Relaxed crystal structures

Mg2TaIr3 (Cmmm), relaxed in r2SCAN:
{"group": "Cmmm", "cell": {"a": 4.432, "b": 13.288, "c": 6.209}, "sites": [["Mg", "2a", 0, 0, 0], ["Mg", "2d", 0, 0, 0.5], ["Mg", "4i", 0, 0.333, 0], ["Ta", "4j", 0, 0.339, 0.5], ["Ir", "4l", 0, 0.5, 0.2514], ["Ir", "8n", 0, 0.1695, 0.2578]]}

MgTa2Ru3 (P4/mmm), relaxed in r2SCAN:
{"group": "P4/mmm", "cell": {"a": 3.15, "c": 9.433}, "sites": [["Mg", "1a", 0, 0, 0], ["Ta", "2g", 0, 0, 0.3254], ["Ru", "1d", 0.5, 0.5, 0.5], ["Ru", "2h", 0.5, 0.5, 0.1794]]}

MgTa2Ru3 (P-3m1), relaxed in r2SCAN:
{"group": "P-3m1", "cell": {"a": 4.412, "c": 5.431}, "sites": [["Mg", "1a", 0, 0, 0], ["Ta", "2d", "1/3", "2/3", 0.3213], ["Ru", "1b", 0, 0, 0.5], ["Ru", "2d", "1/3", "2/3", 0.824]]}

Mg3TaIr4 (Im-3m), relaxed in r2SCAN:
{"group": "Im-3m", "cell": {"a": 6.207}, "sites": [["Ta", "2a", 0, 0, 0], ["Mg", "6b", 0, 0.5, 0.5], ["Ir", "8c", 0.25, 0.25, 0.25]]}

MgTaPt6 (P4/mmm), relaxed in r2SCAN:
{"group": "P4/mmm", "cell": {"a": 3.959, "c": 7.852}, "sites": [["Mg", "1a", 0, 0, 0], ["Ta", "1b", 0, 0, 0.5], ["Pt", "1c", 0.5, 0.5, 0], ["Pt", "1d", 0.5, 0.5, 0.5], ["Pt", "4i", 0, 0.5, 0.2551]]}

MgTaPt6 (Fm-3m), relaxed in r2SCAN:
{"group": "Fm-3m", "cell": {"a": 7.887}, "sites": [["Mg", "4a", 0, 0, 0], ["Ta", "4b", 0.5, 0.5, 0.5], ["Pt", "24d", 0, 0.25, 0.25]]}

Mg2TaIr3 (P-3m1), relaxed in r2SCAN:
{"group": "P-3m1", "cell": {"a": 4.406, "c": 5.399}, "sites": [["Ta", "1a", 0, 0, 0], ["Mg", "2d", "1/3", "2/3", 0.3465], ["Ir", "1b", 0, 0, 0.5], ["Ir", "2d", "1/3", "2/3", 0.8452]]}
